Relaxed structures: P-4m2 AlInP2(100) [zincblende (110)] on Fm-3m PoO2(110)

1 cell of AlInP2(100) on 1 of PoO2(110), with [010] along [1-10]; the film is strained by −3.8% and −4.4% in the plane and +3.2% along its normal. The learned potential PET-MAD placed the film on the substrate, for up to three pairs of terminations. DFT then relaxed up to 6 Å on each side of the interface, with the rest of the substrate held and the rest of the film rigid, and the same atoms of each slab alone.

The interface (5 Al, 5 In, 20 O, 10 P and 10 Po atoms), relaxed in r2SCAN+rVV10:
50
Lattice="3.8459 0 0 0 5.4389 0 0 0 51.84" pbc="T T F"
O 0.093 4.149 6.719
O 0.021 1.475 6.821
Po 1.775 2.744 6.908
Po 0.054 0.02 8.398
O 1.915 1.286 8.504
O 1.928 3.964 8.588
O 3.78 1.348 10.715
Po 2.152 2.725 10.772
O 3.788 4.07 10.751
Po 0 0 12.579
O 1.923 1.36 12.579
O 1.923 4.079 12.579
O 0 1.36 14.502
Po 1.923 2.719 14.502
O 0 4.079 14.502
Po 0 0 16.425
O 1.923 1.36 16.425
O 1.923 4.079 16.425
O 0 1.36 18.348
Po 1.923 2.719 18.348
O 0 4.079 18.348
O 1.925 1.091 20.037
Po 0.018 0.108 20.255
O 1.878 3.819 20.423
O 0.023 1.62 21.821
Po 1.696 2.889 22.249
O 0.056 4.223 22.434
O 1.864 4.115 24.319
Po 0.149 0.012 24.452
O 1.807 1.437 24.938
Al 1.857 2.933 25.892
P 3.787 4.046 26.604
P 1.894 1.802 28.298
In 3.815 0.267 28.569
Al 1.893 2.842 30.439
P 3.816 4.153 30.509
P 1.893 1.717 32.55
In 3.815 0.147 32.55
Al 1.894 2.872 34.614
P 3.817 4.167 34.616
In 3.815 0.147 36.68
P 1.893 1.717 36.679
Al 1.894 2.872 38.743
P 3.817 4.167 38.745
In 3.818 0.171 40.77
P 1.896 1.742 40.825
P 3.821 4.192 42.846
Al 1.898 2.889 42.931
In 3.814 0.563 44.522
P 1.893 1.95 45.112

The strained slab of P-4m2 AlInP2(100) [zincblende (110)] alone (5 Al, 5 In and 10 P atoms), relaxed in r2SCAN+rVV10:
20
Lattice="3.8459 0 0 0 5.4389 0 0 0 33.6" pbc="T T F"
P 3.796 4.048 7.245
Al 1.873 2.995 7.977
In 3.796 5.289 9.481
P 1.873 1.427 9.694
Al 1.872 2.631 11.73
P 3.795 3.949 11.652
P 1.871 1.454 13.764
In 3.793 5.323 13.765
Al 1.871 2.609 15.828
P 3.795 3.904 15.83
P 1.871 1.454 17.894
In 3.793 5.323 17.894
Al 1.871 2.609 19.957
P 3.795 3.904 19.959
P 1.873 1.479 22.04
In 3.795 5.347 21.984
Al 1.875 2.626 24.146
P 3.798 3.929 24.061
In 3.792 0.3 25.736
P 1.871 1.687 26.326

The interface (5 Al, 5 In, 20 O, 10 P and 10 Po atoms), relaxed in r2SCAN+rVV10:
50
Lattice="3.8459 0 0 0 5.4389 0 0 0 51.84" pbc="T T F"
O 0.093 4.149 6.583
O 0.021 1.475 6.686
Po 1.775 2.744 6.773
Po 0.054 0.02 8.262
O 1.915 1.286 8.368
O 1.928 3.964 8.452
O 3.78 1.348 10.579
Po 2.152 2.725 10.636
O 3.788 4.07 10.615
Po 0 0 12.444
O 1.923 1.36 12.444
O 1.923 4.079 12.444
O 0 1.36 14.367
Po 1.923 2.719 14.367
O 0 4.079 14.367
Po 0 0 16.29
O 1.923 1.36 16.29
O 1.923 4.079 16.29
O 0 1.36 18.212
Po 1.923 2.719 18.212
O 0 4.079 18.212
O 1.925 1.205 19.979
Po 0.02 0.077 20.12
O 1.887 3.924 20.276
O 0.047 1.27 21.968
Po 1.862 2.856 22.132
O 3.825 3.955 22.174
O 1.887 4.334 23.724
Po 0.13 0.036 23.957
O 1.733 1.507 24.432
In 1.85 2.628 26.205
P 3.779 4.169 26.386
P 1.86 1.198 28.307
Al 3.783 5.328 28.427
In 1.855 2.592 30.402
P 3.778 4.165 30.468
P 1.856 1.21 32.506
Al 3.778 5.353 32.504
In 1.854 2.628 34.57
P 3.778 4.198 34.57
P 1.856 1.21 36.636
Al 3.778 5.353 36.634
In 1.854 2.628 38.7
P 3.778 4.198 38.699
Al 3.78 5.382 40.726
P 1.857 1.251 40.802
P 3.781 4.173 42.754
In 1.859 2.607 42.963
Al 3.775 0.301 44.467
P 1.853 1.348 45.191

The strained slab of P-4m2 AlInP2(100) [zincblende (110)] alone (5 Al, 5 In and 10 P atoms), relaxed in r2SCAN+rVV10:
20
Lattice="3.8459 0 0 0 5.4389 0 0 0 33.6" pbc="T T F"
P 3.73 4.312 7.255
In 1.807 2.911 7.828
Al 3.731 5.234 9.44
P 1.808 1.112 9.524
In 1.808 2.533 11.601
P 3.731 4.108 11.557
P 1.809 1.097 13.643
Al 3.731 5.24 13.641
In 1.807 2.516 15.707
P 3.731 4.085 15.706
P 1.809 1.097 17.772
Al 3.731 5.24 17.77
In 1.807 2.516 19.836
P 3.731 4.085 19.836
P 1.81 1.139 21.939
Al 3.733 5.269 21.863
P 3.734 4.061 23.89
In 1.812 2.494 24.1
Al 3.728 0.188 25.604
P 1.806 1.235 26.328
